Relaxed structures: Cmcm TaB(010) on Fm-3m HoTe(100)

9 cells of TaB(010) on 5 of HoTe(100), with [100] along [01-3]; the film is strained by +1.9% and −1.9% in the plane and +0.2% along its normal. The learned potential PET-MAD placed the film on the substrate, for up to three pairs of terminations. DFT then relaxed up to 6 Å on each side of the interface, with the rest of the substrate held and the rest of the film rigid, and the same atoms of each slab alone.

The interface (54 B, 20 Ho, 54 Ta and 20 Te atoms), relaxed in r2SCAN+rVV10:
148
Lattice="4.3053 8.6106 0 -8.6106 4.3053 0 0 0 38.4" pbc="T T F"
Te -4.296 4.272 7.514
Te 0.009 4.272 7.514
Te -4.296 8.577 7.514
Te 0.009 8.578 7.514
Te -4.296 12.883 7.514
Ho -2.144 2.12 8.204
Ho -6.449 6.425 8.204
Ho -2.144 6.425 8.204
Ho 2.161 6.425 8.204
Ho -2.144 10.73 8.204
Ho -4.297 4.268 10.621
Ho 0.009 4.268 10.621
Ho -4.297 8.573 10.621
Ho 0.009 8.573 10.621
Ho -4.297 12.879 10.621
Te -2.144 2.118 11.163
Te -6.449 6.424 11.163
Te -2.144 6.424 11.163
Te 2.161 6.424 11.163
Te -2.144 10.729 11.163
Te -4.289 8.602 13.756
Te -4.263 4.278 13.886
Te 0.007 8.577 13.864
Te -0.004 4.23 13.999
Te -4.3 12.908 13.976
Ho -2.111 10.753 14.216
Ho -6.414 6.432 14.349
Ho -2.151 6.422 14.303
Ho 2.149 6.423 14.263
Ho -2.174 2.109 14.477
Ho -4.295 8.576 16.694
Ho -4.403 3.97 17.032
Ho 0.15 8.057 16.965
Ho -8.011 4.214 17.147
Te -1.937 10.284 17.112
Te -2.434 6.359 17.245
Te 2.554 6.498 17.233
Ho -0.191 4.418 17.251
Te -6.433 6.643 17.323
Te -2.059 1.877 17.504
Ta 0.266 2.426 19.61
Ta -2.608 3.872 19.645
Ta 1.736 5.302 19.635
Ta 3.1 8.185 19.627
Ta 0.281 9.619 19.636
Ta -5.484 5.323 19.67
Ta -1.148 6.782 19.677
Ta -4.019 8.136 19.719
Ta -2.63 11.046 19.662
B -4.763 3.166 20.428
B -7.646 4.575 20.4
B -0.424 4.598 20.362
B 0.971 7.462 20.439
B -1.877 1.718 20.499
B -3.331 6.008 20.472
B -6.19 7.47 20.471
B -1.879 8.893 20.466
B -4.734 10.33 20.453
B -0.451 1.002 21.418
B -3.335 2.437 21.425
B -6.199 3.878 21.412
B 0.978 3.871 21.41
B -1.885 5.319 21.416
B 2.417 6.739 21.422
B -0.444 8.196 21.449
B -4.763 6.736 21.479
B -3.323 9.611 21.456
Ta -1.174 3.175 22.168
Ta -4.041 4.58 22.195
Ta -6.925 6.014 22.182
Ta 0.267 6.022 22.177
Ta -2.597 7.465 22.206
Ta -5.484 8.901 22.203
Ta 1.703 8.888 22.191
Ta -1.178 10.343 22.187
Ta -4.045 11.779 22.184
Ta -0.454 1.007 24.022
Ta -3.323 2.438 24.02
Ta -6.196 3.875 24.02
Ta 0.979 3.873 24.021
Ta -1.884 5.309 24.022
Ta -4.76 6.742 24.023
Ta 2.417 6.745 24.023
Ta -0.451 8.179 24.024
Ta -3.324 9.617 24.023
B -1.171 3.157 24.744
B -4.041 4.592 24.744
B -6.912 6.027 24.744
B 0.264 6.027 24.744
B -2.606 7.462 24.744
B -5.476 8.897 24.744
B 1.699 8.897 24.744
B -1.171 10.332 24.744
B -4.041 11.767 24.744
B 0.263 2.44 25.801
B -2.607 3.875 25.801
B -5.477 5.31 25.801
B 1.698 5.31 25.801
B -1.172 6.745 25.801
B -4.042 8.18 25.801
B 3.134 8.18 25.801
B 0.263 9.615 25.801
B -2.607 11.05 25.801
Ta -1.889 1.723 26.526
Ta -4.759 3.158 26.526
Ta -7.63 4.593 26.526
Ta -0.454 4.593 26.526
Ta -3.324 6.028 26.526
Ta -6.194 7.463 26.526
Ta 0.981 7.463 26.526
Ta -1.889 8.898 26.526
Ta -4.759 10.333 26.526
Ta 0.263 2.439 28.328
Ta -2.607 3.874 28.328
Ta -5.477 5.309 28.328
Ta 1.698 5.309 28.328
Ta -1.172 6.745 28.328
Ta -4.042 8.18 28.328
Ta 3.133 8.18 28.328
Ta 0.263 9.615 28.328
Ta -2.607 11.05 28.328
B -1.891 1.722 29.081
B -4.761 3.157 29.081
B -7.631 4.592 29.081
B -0.456 4.592 29.081
B -3.326 6.027 29.081
B -6.196 7.462 29.081
B 0.979 7.462 29.081
B -1.891 8.897 29.081
B -4.761 10.332 29.081
B -0.457 1.004 30.066
B -3.327 2.44 30.066
B -6.197 3.875 30.066
B 0.978 3.875 30.066
B -1.892 5.31 30.066
B -4.762 6.745 30.066
B 2.413 6.745 30.066
B -0.457 8.18 30.066
B -3.327 9.615 30.066
Ta -1.174 3.158 30.822
Ta -4.044 4.593 30.822
Ta -6.914 6.028 30.822
Ta 0.261 6.028 30.822
Ta -2.609 7.463 30.822
Ta -5.479 8.898 30.822
Ta 1.696 8.898 30.822
Ta -1.174 10.333 30.822
Ta -4.044 11.768 30.822

The strained slab of Cmcm TaB(010) alone (54 B and 54 Ta atoms), relaxed in r2SCAN+rVV10:
108
Lattice="4.3053 8.6106 0 -8.6106 4.3053 0 0 0 25.6" pbc="T T F"
Ta 0.274 2.429 7.209
Ta -2.596 3.864 7.209
Ta -5.466 5.299 7.209
Ta 1.709 5.299 7.209
Ta -1.161 6.734 7.209
Ta -4.031 8.169 7.209
Ta 3.144 8.169 7.209
Ta 0.274 9.604 7.209
Ta -2.596 11.039 7.209
B -1.879 1.711 7.952
B -4.749 3.146 7.952
B -7.619 4.581 7.952
B -0.443 4.581 7.952
B -3.314 6.016 7.952
B -6.184 7.452 7.952
B 0.992 7.452 7.952
B -1.879 8.887 7.952
B -4.749 10.322 7.952
B -0.443 0.993 8.947
B -3.313 2.429 8.947
B -6.183 3.864 8.947
B 0.992 3.864 8.947
B -1.878 5.299 8.947
B -4.748 6.734 8.947
B 2.427 6.734 8.947
B -0.443 8.169 8.947
B -3.313 9.604 8.947
Ta -1.161 3.146 9.709
Ta -4.031 4.581 9.709
Ta -6.901 6.016 9.709
Ta 0.275 6.016 9.709
Ta -2.596 7.451 9.709
Ta -5.466 8.886 9.709
Ta 1.71 8.886 9.709
Ta -1.161 10.322 9.709
Ta -4.031 11.757 9.709
Ta -0.443 0.993 11.556
Ta -3.313 2.429 11.556
Ta -6.183 3.864 11.556
Ta 0.992 3.864 11.556
Ta -1.878 5.299 11.556
Ta -4.748 6.734 11.556
Ta 2.427 6.734 11.556
Ta -0.443 8.169 11.556
Ta -3.313 9.604 11.556
B -1.16 3.146 12.274
B -4.031 4.581 12.274
B -6.901 6.016 12.274
B 0.275 6.016 12.274
B -2.595 7.451 12.274
B -5.466 8.886 12.274
B 1.71 8.886 12.274
B -1.16 10.321 12.274
B -4.031 11.756 12.274
B 0.274 2.429 13.33
B -2.596 3.864 13.33
B -5.466 5.299 13.33
B 1.709 5.299 13.33
B -1.161 6.734 13.33
B -4.031 8.169 13.33
B 3.144 8.169 13.33
B 0.274 9.604 13.33
B -2.596 11.039 13.33
Ta -1.879 1.712 14.056
Ta -4.749 3.147 14.056
Ta -7.619 4.582 14.056
Ta -0.443 4.582 14.056
Ta -3.314 6.017 14.056
Ta -6.184 7.452 14.056
Ta 0.992 7.452 14.056
Ta -1.879 8.887 14.056
Ta -4.749 10.322 14.056
Ta 0.274 2.428 15.858
Ta -2.596 3.864 15.858
Ta -5.467 5.299 15.858
Ta 1.709 5.299 15.858
Ta -1.161 6.734 15.858
Ta -4.032 8.169 15.858
Ta 3.144 8.169 15.858
Ta 0.274 9.604 15.858
Ta -2.596 11.039 15.858
B -1.88 1.711 16.611
B -4.75 3.146 16.611
B -7.621 4.581 16.611
B -0.445 4.581 16.611
B -3.315 6.016 16.611
B -6.186 7.451 16.611
B 0.99 7.451 16.611
B -1.88 8.886 16.611
B -4.75 10.321 16.611
B -0.446 0.994 17.596
B -3.316 2.429 17.596
B -6.187 3.864 17.596
B 0.989 3.864 17.596
B -1.881 5.299 17.596
B -4.752 6.734 17.596
B 2.424 6.734 17.596
B -0.446 8.169 17.596
B -3.316 9.604 17.596
Ta -1.163 3.147 18.352
Ta -4.033 4.582 18.352
Ta -6.904 6.017 18.352
Ta 0.272 6.017 18.352
Ta -2.598 7.452 18.352
Ta -5.468 8.887 18.352
Ta 1.707 8.887 18.352
Ta -1.163 10.322 18.352
Ta -4.033 11.758 18.352

The interface (54 B, 20 Ho, 54 Ta and 20 Te atoms), relaxed in r2SCAN+rVV10:
148
Lattice="4.3053 8.6106 0 -8.6106 4.3053 0 0 0 38.4" pbc="T T F"
Te -4.296 4.272 6.948
Te 0.009 4.272 6.948
Te -4.296 8.577 6.948
Te 0.009 8.578 6.948
Te -4.296 12.883 6.948
Ho -2.144 2.12 7.638
Ho -6.449 6.425 7.638
Ho -2.144 6.425 7.638
Ho 2.161 6.425 7.638
Ho -2.144 10.73 7.638
Ho -4.297 4.268 10.055
Ho 0.009 4.268 10.055
Ho -4.297 8.573 10.055
Ho 0.009 8.573 10.055
Ho -4.297 12.879 10.055
Te -2.144 2.118 10.597
Te -6.449 6.424 10.597
Te -2.144 6.424 10.597
Te 2.161 6.424 10.597
Te -2.144 10.729 10.597
Te -4.299 4.275 13.445
Te 0.004 4.284 13.432
Te -4.306 8.582 13.432
Te 0.011 8.584 13.431
Te -4.298 12.881 13.429
Ho -2.137 2.132 13.641
Ho -6.461 6.422 13.636
Ho -2.156 6.439 13.642
Ho 2.159 6.432 13.614
Ho -2.139 10.724 13.645
Te 2.154 6.448 16.622
Te -2.119 2.157 16.686
Te -6.481 6.398 16.669
Te -2.178 6.458 16.68
Te -2.133 10.714 16.691
Ho 0.029 4.25 17.688
Ho -4.304 8.594 17.673
Ho -0.045 8.594 17.7
Ho 4.295 8.602 17.699
Ho -4.269 4.279 17.757
B -3.716 2.078 19.859
B -6.551 3.572 19.87
B -2.238 4.912 19.867
B -5.061 6.392 19.884
B -0.804 0.619 19.965
B 0.637 3.54 19.97
B 2.06 6.382 19.992
B -0.777 7.823 19.962
B -3.693 9.266 19.967
Ta -1.536 2.775 20.334
Ta -2.929 7.094 20.335
Ta -1.544 9.997 20.334
Ta -7.243 5.7 20.373
Ta -0.093 5.702 20.486
Ta -5.851 8.54 20.483
Ta 1.382 8.539 20.494
Ta -4.389 11.38 20.482
Ta -4.397 4.236 20.556
Ta -0.794 0.649 22.305
Ta -3.676 2.076 22.284
Ta -6.551 3.521 22.29
Ta 0.623 3.518 22.305
Ta -2.231 4.948 22.285
Ta -5.104 6.396 22.294
Ta 2.067 6.387 22.34
Ta -0.798 7.832 22.301
Ta -3.677 9.252 22.303
B -1.521 2.798 22.971
B -4.388 4.235 22.995
B -7.261 5.674 22.972
B -0.09 5.667 22.988
B -2.953 7.106 22.973
B -5.823 8.534 22.983
B 1.346 8.549 22.986
B -1.521 9.977 22.973
B -4.387 11.415 22.987
B -0.085 2.083 24.111
B -2.951 3.516 24.093
B 1.346 4.95 24.118
B -5.827 4.955 24.096
B -1.526 6.389 24.096
B -4.383 7.817 24.105
B 2.788 7.827 24.117
B -0.09 9.265 24.102
B -2.949 10.693 24.098
Ta -2.236 1.369 24.818
Ta -5.107 2.8 24.815
Ta -7.974 4.238 24.823
Ta -0.807 4.234 24.823
Ta -3.671 5.671 24.817
Ta -6.544 7.104 24.818
Ta 0.627 7.108 24.82
Ta -2.237 8.541 24.826
Ta -5.102 9.974 24.82
Ta -0.084 2.083 26.621
Ta -2.955 3.518 26.621
Ta -5.825 4.953 26.621
Ta 1.351 4.953 26.621
Ta -1.52 6.388 26.621
Ta -4.39 7.824 26.621
Ta 2.786 7.824 26.621
Ta -0.084 9.259 26.621
Ta -2.955 10.694 26.621
B -2.237 1.365 27.33
B -5.107 2.8 27.33
B -7.977 4.235 27.33
B -0.802 4.235 27.33
B -3.672 5.67 27.33
B -6.542 7.105 27.33
B 0.633 7.105 27.33
B -2.237 8.54 27.33
B -5.107 9.976 27.33
B -0.802 0.647 28.434
B -3.672 2.083 28.434
B -6.542 3.518 28.434
B 0.633 3.518 28.434
B -2.237 4.953 28.434
B -5.107 6.388 28.434
B 2.068 6.388 28.434
B -0.802 7.823 28.434
B -3.672 9.258 28.434
Ta -1.518 2.8 29.102
Ta -4.388 4.235 29.102
Ta -7.258 5.67 29.102
Ta -0.083 5.67 29.102
Ta -2.953 7.105 29.102
Ta -5.823 8.54 29.102
Ta 1.352 8.54 29.102
Ta -1.518 9.975 29.102
Ta -4.388 11.411 29.102
Ta -0.799 0.647 31.008
Ta -3.67 2.082 31.008
Ta -6.54 3.517 31.008
Ta 0.636 3.517 31.008
Ta -2.235 4.952 31.008
Ta -5.105 6.387 31.008
Ta 2.071 6.387 31.008
Ta -0.799 7.822 31.008
Ta -3.67 9.258 31.008
B -1.517 2.799 31.379
B -4.387 4.234 31.379
B -7.257 5.67 31.379
B -0.082 5.67 31.379
B -2.952 7.104 31.379
B -5.822 8.54 31.379
B 1.353 8.54 31.379
B -1.517 9.975 31.379
B -4.387 11.41 31.379

The strained slab of Cmcm TaB(010) alone (54 B and 54 Ta atoms), relaxed in r2SCAN+rVV10:
108
Lattice="4.3053 8.6106 0 -8.6106 4.3053 0 0 0 25.6" pbc="T T F"
B -0.796 0.647 7.053
B -3.666 2.082 7.053
B -6.537 3.517 7.053
B 0.639 3.517 7.053
B -2.231 4.952 7.053
B -5.101 6.387 7.053
B 2.074 6.387 7.053
B -0.796 7.822 7.053
B -3.666 9.257 7.053
Ta -1.514 2.799 7.487
Ta -4.384 4.234 7.487
Ta -7.254 5.67 7.487
Ta -0.079 5.67 7.487
Ta -2.949 7.105 7.487
Ta -5.819 8.54 7.487
Ta 1.356 8.54 7.487
Ta -1.514 9.975 7.487
Ta -4.384 11.41 7.487
Ta -0.796 0.647 9.405
Ta -3.666 2.082 9.405
Ta -6.537 3.517 9.405
Ta 0.639 3.517 9.405
Ta -2.231 4.952 9.405
Ta -5.102 6.387 9.405
Ta 2.074 6.387 9.405
Ta -0.796 7.822 9.405
Ta -3.667 9.258 9.405
B -1.514 2.8 10.055
B -4.384 4.235 10.055
B -7.254 5.67 10.055
B -0.079 5.67 10.055
B -2.949 7.105 10.055
B -5.819 8.54 10.055
B 1.356 8.54 10.055
B -1.514 9.975 10.055
B -4.384 11.41 10.055
B -0.079 2.082 11.19
B -2.949 3.517 11.19
B -5.819 4.952 11.19
B 1.356 4.952 11.19
B -1.514 6.387 11.19
B -4.384 7.822 11.19
B 2.791 7.822 11.19
B -0.079 9.258 11.19
B -2.949 10.693 11.19
Ta -2.231 1.364 11.902
Ta -5.102 2.8 11.902
Ta -7.972 4.235 11.902
Ta -0.796 4.235 11.902
Ta -3.667 5.67 11.902
Ta -6.537 7.105 11.902
Ta 0.639 7.105 11.902
Ta -2.231 8.54 11.902
Ta -5.102 9.975 11.902
Ta -0.079 2.082 13.709
Ta -2.949 3.517 13.709
Ta -5.819 4.952 13.709
Ta 1.356 4.952 13.709
Ta -1.514 6.387 13.709
Ta -4.384 7.822 13.709
Ta 2.791 7.822 13.709
Ta -0.079 9.258 13.709
Ta -2.949 10.693 13.709
B -2.231 1.364 14.418
B -5.101 2.799 14.418
B -7.971 4.234 14.418
B -0.796 4.234 14.418
B -3.666 5.669 14.418
B -6.536 7.104 14.418
B 0.639 7.104 14.418
B -2.231 8.54 14.418
B -5.101 9.975 14.418
B -0.796 0.646 15.522
B -3.666 2.082 15.522
B -6.537 3.517 15.522
B 0.639 3.517 15.522
B -2.231 4.952 15.522
B -5.101 6.387 15.522
B 2.074 6.387 15.522
B -0.796 7.822 15.522
B -3.666 9.257 15.522
Ta -1.512 2.799 16.19
Ta -4.383 4.234 16.19
Ta -7.253 5.669 16.19
Ta -0.077 5.669 16.19
Ta -2.948 7.104 16.19
Ta -5.818 8.539 16.19
Ta 1.358 8.539 16.19
Ta -1.512 9.974 16.19
Ta -4.383 11.409 16.19
Ta -0.794 0.646 18.096
Ta -3.664 2.081 18.096
Ta -6.534 3.516 18.096
Ta 0.641 3.516 18.096
Ta -2.229 4.951 18.096
Ta -5.099 6.386 18.096
Ta 2.076 6.386 18.096
Ta -0.794 7.822 18.096
Ta -3.664 9.257 18.096
B -1.511 2.798 18.467
B -4.382 4.233 18.467
B -7.252 5.668 18.467
B -0.076 5.668 18.467
B -2.946 7.104 18.467
B -5.817 8.539 18.467
B 1.359 8.539 18.467
B -1.511 9.974 18.467
B -4.382 11.409 18.467
